Relaxed surfaces of La3Ga5TaO14 (P321)

Miller indices refer to the conventional cell with roughly a = 8.4 Å, c = 5.3 Å. A slab's termination, or an adsorbate's site, needn't be the most stable one. Unless it was free, the lattice is the bulk crystal's, which may come from another functional.

A (11-21) slab (15 Ga, 9 La, 42 O and 3 Ta atoms), relaxed in RPBE with the first 26 atoms held:
69
Lattice="9.955 0 0 -0.7168 9.9292 0 0 0 25.4946" pbc="T T F"
O 3.959 5.097 10.932
O 3.364 0.049 11.12
O 5.282 8.025 11.075
O 5.45 2.442 11.5
Ga 0.616 4.228 12.06
O 8.687 4.404 12.099
O 7.639 9.717 12.06
O 0.776 2.352 12.238
Ga 4.349 1.107 12.264
La 7.726 2.153 12.409
La 1.591 7.861 12.409
O 6.121 5.737 12.469
O 9.142 7.477 12.838
Ga 7.971 5.951 12.969
Ga 5.361 8.379 12.969
O 1.6 5.287 13.204
La 4.169 4.481 13.317
O 5.601 0.253 13.396
O 3.406 2.144 13.535
O 3.767 7.465 13.502
O 0.509 9.74 13.596
Ga 1.573 1.691 13.847
Ta 8.521 9.159 13.812
O 6.8 8.15 14.232
O 8.839 1.149 14.375
O 6.204 3.102 14.419
O -0.101 6.623 8.18
O 1.849 9.48 8.366
O 5.847 1.502 8.663
Ga 7.644 1.199 8.807
O 4.81 6.824 8.838
Ga 0.817 8.01 8.931
O 6.915 9.33 9.017
O 9.002 2.302 9.205
La 8.8 4.967 9.158
La 4.018 9.022 9.198
O 3.284 2.769 9.343
O 6.314 4.429 9.535
Ga 2.534 5.33 9.586
Ga 5.087 2.95 9.652
La 1.588 1.382 9.773
O 0.918 4.451 10.222
O 2.101 7.214 10.179
O -0.206 9.013 10.23
O 7.586 6.734 10.332
Ta 5.599 6.12 10.377
Ga 7.936 8.603 10.402
O 8.402 5.476 14.75
O 1.378 2.919 15.224
Ga 3.398 7.244 15.39
O 3.408 5.38 15.549
Ga 7.179 4.253 15.611
La 0.683 5.172 15.646
La 5.152 1.033 15.739
O 1.527 7.522 15.747
O 8.91 8.627 15.697
O 2.715 0.55 15.869
Ga 0.722 9.196 16.022
O 4.495 8.451 16.252
Ga 8.701 1.487 16.388
O 8.526 3.311 16.513
O 6.215 5.514 16.633
La 6.652 7.869 16.591
O 7.25 0.403 16.776
Ta 1.945 2.325 16.971
O 0.48 0.944 17.202
O 3.815 2.489 17.21
O 1.336 3.931 17.627
Ga 4.352 5.019 17.557

A (11-21) slab (15 Ga, 9 La, 42 O and 3 Ta atoms), relaxed in RPBE with the first 45 atoms held:
69
Lattice="9.955 0 0 -0.7168 9.9292 0 0 0 25.4946" pbc="T T F"
O -0.101 6.623 6.93
O 1.849 9.48 7.116
O 5.847 1.502 7.413
Ga 7.644 1.199 7.557
O 4.81 6.824 7.588
Ga 0.817 8.01 7.681
O 6.915 9.33 7.767
La 8.8 4.967 7.908
La 4.018 9.022 7.948
O 9.002 2.302 7.955
O 3.284 2.769 8.093
O 6.314 4.429 8.285
Ga 2.534 5.33 8.336
Ga 5.087 2.95 8.402
La 1.588 1.382 8.523
O 2.101 7.214 8.929
O 0.918 4.451 8.972
O -0.206 9.013 8.98
Ta 5.599 6.12 9.127
O 7.586 6.734 9.082
Ga 7.936 8.603 9.152
O 3.959 5.097 9.682
O 5.282 8.025 9.825
O 3.364 0.049 9.87
O 5.45 2.442 10.25
Ga 0.616 4.228 10.81
O 8.687 4.404 10.849
O 7.639 9.717 10.81
Ga 4.349 1.107 11.014
O 0.776 2.352 10.988
La 7.726 2.153 11.159
O 6.121 5.737 11.219
La 1.591 7.861 11.159
O 9.142 7.477 11.588
Ga 7.971 5.951 11.719
Ga 5.361 8.379 11.719
O 1.6 5.287 11.954
O 5.601 0.253 12.146
La 4.169 4.481 12.067
O 3.406 2.144 12.285
O 3.767 7.465 12.252
O 0.509 9.74 12.346
Ga 1.573 1.691 12.597
Ta 8.521 9.159 12.562
O 6.8 8.15 12.982
O 8.844 1.078 13.152
O 6.215 3.143 13.253
O 8.41 5.483 13.502
O 1.38 2.917 13.974
Ga 3.415 7.244 14.14
O 3.449 5.381 14.298
Ga 7.199 4.284 14.41
La 0.683 5.17 14.398
La 5.153 1.043 14.503
O 1.544 7.511 14.489
O 8.924 8.607 14.45
O 2.706 0.551 14.612
Ga 0.733 9.18 14.753
O 4.503 8.459 15.003
Ga 8.709 1.495 15.17
O 8.567 3.324 15.265
La 6.667 7.89 15.351
O 6.258 5.544 15.451
O 7.251 0.424 15.55
Ta 1.943 2.322 15.726
O 0.479 0.954 15.974
O 3.811 2.463 15.984
Ga 4.363 5.029 16.321
O 1.353 3.939 16.374

A (11-21) slab (15 Ga, 9 La, 42 O and 3 Ta atoms), relaxed in RPBE with the first 45 atoms held:
69
Lattice="9.955 0 0 -0.7168 9.9292 0 0 0 25.4946" pbc="T T F"
O 1.336 3.931 6.618
Ga 4.352 5.019 6.687
O 0.48 0.944 7.043
O 3.815 2.489 7.035
Ta 1.945 2.325 7.274
O 7.25 0.403 7.469
O 6.215 5.514 7.612
O 8.526 3.311 7.732
La 6.652 7.869 7.654
Ga 8.701 1.487 7.857
O 4.495 8.451 7.993
Ga 0.722 9.196 8.222
O 2.715 0.55 8.376
La 5.152 1.033 8.506
O 1.527 7.522 8.498
O 8.91 8.627 8.548
Ga 7.179 4.253 8.634
La 0.683 5.172 8.598
O 3.408 5.38 8.696
Ga 3.398 7.244 8.855
O 1.378 2.919 9.021
O 8.402 5.476 9.495
O 6.204 3.102 9.825
O 8.839 1.149 9.87
O 6.8 8.15 10.013
Ga 1.573 1.691 10.397
Ta 8.521 9.159 10.433
O 0.509 9.74 10.648
O 3.406 2.144 10.709
O 3.767 7.465 10.742
O 5.601 0.253 10.849
La 4.169 4.481 10.927
O 1.6 5.287 11.041
Ga 7.971 5.951 11.276
Ga 5.361 8.379 11.276
O 9.142 7.477 11.406
La 7.726 2.153 11.836
O 6.121 5.737 11.776
La 1.591 7.861 11.836
Ga 4.349 1.107 11.981
O 0.776 2.352 12.007
O 8.687 4.404 12.146
Ga 0.616 4.228 12.185
O 7.639 9.717 12.185
O 5.45 2.442 12.745
O 3.338 0.046 13.071
O 5.267 8.095 13.093
O 3.973 5.257 13.223
Ta 5.612 6.19 13.836
Ga 7.936 8.653 13.841
O 7.593 6.785 13.887
O 0.921 4.484 14.017
O -0.212 9.066 14.034
O 2.094 7.248 14.083
La 1.579 1.415 14.442
Ga 5.096 2.989 14.583
Ga 2.56 5.35 14.625
O 6.291 4.486 14.683
O 3.279 2.852 14.825
O 8.99 2.339 15.023
La 4.01 9.063 15.013
La 8.799 5.009 15.068
O 6.887 9.379 15.206
Ga 0.815 8.051 15.32
Ga 7.63 1.244 15.44
O 4.832 6.905 15.377
O 5.835 1.56 15.603
O 1.85 9.533 15.863
O -0.119 6.666 16.058

A (11-21) slab with N added as an adsorbate (15 Ga, 9 La, 1 N, 42 O and 3 Ta atoms), relaxed in RPBE with the first 45 atoms held:
70
Lattice="9.955 0 0 -0.7168 9.9292 0 0 0 25.4946" pbc="T T F"
O -0.101 6.623 6.93
O 1.849 9.48 7.116
O 5.847 1.502 7.413
Ga 7.644 1.199 7.557
O 4.81 6.824 7.588
Ga 0.817 8.01 7.681
O 6.915 9.33 7.767
La 8.8 4.967 7.908
La 4.018 9.022 7.948
O 9.002 2.302 7.955
O 3.284 2.769 8.093
O 6.314 4.429 8.285
Ga 2.534 5.33 8.336
Ga 5.087 2.95 8.402
La 1.588 1.382 8.523
O 2.101 7.214 8.929
O 0.918 4.451 8.972
O -0.206 9.013 8.98
Ta 5.599 6.12 9.127
O 7.586 6.734 9.082
Ga 7.936 8.603 9.152
O 3.959 5.097 9.682
O 5.282 8.025 9.825
O 3.364 0.049 9.87
O 5.45 2.442 10.25
Ga 0.616 4.228 10.81
O 8.687 4.404 10.849
O 7.639 9.717 10.81
Ga 4.349 1.107 11.014
O 0.776 2.352 10.988
La 7.726 2.153 11.159
O 6.121 5.737 11.219
La 1.591 7.861 11.159
O 9.142 7.477 11.588
Ga 7.971 5.951 11.719
Ga 5.361 8.379 11.719
O 1.6 5.287 11.954
O 5.601 0.253 12.146
La 4.169 4.481 12.067
O 3.406 2.144 12.285
O 3.767 7.465 12.252
O 0.509 9.74 12.346
Ga 1.573 1.691 12.597
Ta 8.521 9.159 12.562
O 6.8 8.15 12.982
O 8.673 1.154 13.073
O 8.159 5.65 13.603
O 5.751 3.408 13.685
O 1.329 2.648 14.136
Ga 3.431 7.138 14.15
O 1.599 7.411 14.237
O 3.45 5.229 14.331
O 8.886 8.92 14.415
Ga 7.193 4.324 14.518
La 5.045 0.544 14.729
La 0.506 5.239 15.012
Ga 8.59 1.462 15.122
O 4.607 8.176 15.095
O 8.581 3.331 15.159
Ga 4.614 4.112 15.296
La 7.06 7.68 15.408
O 7.154 0.372 15.533
Ga 0.608 8.518 15.502
O 2.529 0.104 15.643
O 3.893 2.469 15.806
O 6.074 5.204 15.788
Ta 1.777 2.053 15.872
O 0.125 1.181 16.232
N -0.488 7.088 16.198
O 1.496 3.728 16.619

A (11-21) slab with N added as an adsorbate (15 Ga, 9 La, 1 N, 42 O and 3 Ta atoms), relaxed in RPBE with the first 45 atoms held:
70
Lattice="9.955 0 0 -0.7168 9.9292 0 0 0 25.4946" pbc="T T F"
O -0.101 6.623 6.93
O 1.849 9.48 7.116
O 5.847 1.502 7.413
Ga 7.644 1.199 7.557
O 4.81 6.824 7.588
Ga 0.817 8.01 7.681
O 6.915 9.33 7.767
La 8.8 4.967 7.908
La 4.018 9.022 7.948
O 9.002 2.302 7.955
O 3.284 2.769 8.093
O 6.314 4.429 8.285
Ga 2.534 5.33 8.336
Ga 5.087 2.95 8.402
La 1.588 1.382 8.523
O 2.101 7.214 8.929
O 0.918 4.451 8.972
O -0.206 9.013 8.98
Ta 5.599 6.12 9.127
O 7.586 6.734 9.082
Ga 7.936 8.603 9.152
O 3.959 5.097 9.682
O 5.282 8.025 9.825
O 3.364 0.049 9.87
O 5.45 2.442 10.25
Ga 0.616 4.228 10.81
O 8.687 4.404 10.849
O 7.639 9.717 10.81
Ga 4.349 1.107 11.014
O 0.776 2.352 10.988
La 7.726 2.153 11.159
O 6.121 5.737 11.219
La 1.591 7.861 11.159
O 9.142 7.477 11.588
Ga 7.971 5.951 11.719
Ga 5.361 8.379 11.719
O 1.6 5.287 11.954
O 5.601 0.253 12.146
La 4.169 4.481 12.067
O 3.406 2.144 12.285
O 3.767 7.465 12.252
O 0.509 9.74 12.346
Ga 1.573 1.691 12.597
Ta 8.521 9.159 12.562
O 6.8 8.15 12.982
O 6.428 3.118 12.731
O 8.878 1.05 13.179
O 8.147 5.55 13.573
O 1.448 2.994 13.962
Ga 3.477 7.394 14.145
Ga 7.19 4.008 14.215
O 1.59 7.464 14.325
La 0.5 5.111 14.428
O 3.803 5.562 14.379
O 2.463 0.686 14.498
O 8.96 8.629 14.465
Ga 0.795 9.101 14.569
La 4.998 1.249 14.704
O 8.772 3.359 14.977
O 4.392 8.748 14.952
Ga 8.714 1.534 15.184
N 5.743 3.531 15.352
La 6.585 8.221 15.513
O 7.189 0.617 15.609
Ta 1.754 2.343 15.83
Ga 4.972 5.105 15.831
O 0.3 1.117 16.215
O 1.328 4.104 16.327
O 3.449 2.064 16.471
O 5.677 6.533 16.631

A (11-21) slab (15 Ga, 9 La, 42 O and 3 Ta atoms), relaxed in RPBE with the first 45 atoms held:
69
Lattice="9.955 0 0 -0.7168 9.9292 0 0 0 25.4946" pbc="T T F"
O -0.101 6.623 6.93
O 1.849 9.48 7.116
O 5.847 1.502 7.413
Ga 7.644 1.199 7.557
O 4.81 6.824 7.588
Ga 0.817 8.01 7.681
O 6.915 9.33 7.767
La 8.8 4.967 7.908
La 4.018 9.022 7.948
O 9.002 2.302 7.955
O 3.284 2.769 8.093
O 6.314 4.429 8.285
Ga 2.534 5.33 8.336
Ga 5.087 2.95 8.402
La 1.588 1.382 8.523
O 2.101 7.214 8.929
O 0.918 4.451 8.972
O -0.206 9.013 8.98
Ta 5.599 6.12 9.127
O 7.586 6.734 9.082
Ga 7.936 8.603 9.152
O 3.959 5.097 9.682
O 5.282 8.025 9.825
O 3.364 0.049 9.87
O 5.45 2.442 10.25
Ga 0.616 4.228 10.81
O 8.687 4.404 10.849
O 7.639 9.717 10.81
Ga 4.349 1.107 11.014
O 0.776 2.352 10.988
La 7.726 2.153 11.159
O 6.121 5.737 11.219
La 1.591 7.861 11.159
O 9.142 7.477 11.588
Ga 7.971 5.951 11.719
Ga 5.361 8.379 11.719
O 1.6 5.287 11.954
O 5.601 0.253 12.146
La 4.169 4.481 12.067
O 3.406 2.144 12.285
O 3.767 7.465 12.252
O 0.509 9.74 12.346
Ga 1.573 1.691 12.597
Ta 8.521 9.159 12.562
O 6.8 8.15 12.982
O 8.712 1.167 13.107
O 8.3 5.596 13.561
O 5.75 3.483 13.804
O 1.352 2.839 14.016
Ga 3.386 7.295 14.119
O 3.506 5.377 14.285
O 1.553 7.428 14.309
La 0.71 5.226 14.408
O 8.765 8.787 14.432
La 5.003 0.932 14.616
Ga 7.243 4.421 14.565
O 4.512 8.44 15.013
Ga 8.645 1.532 15.128
O 8.586 3.382 15.202
O 2.76 0.574 15.276
La 6.752 8.03 15.347
Ga 4.652 4.371 15.367
O 7.165 0.492 15.562
Ta 1.839 2.32 15.787
O 6.141 5.457 15.753
Ga 0.877 8.767 15.891
O 3.924 2.793 15.975
O 0.26 1.347 16.208
O 1.486 4.087 16.316
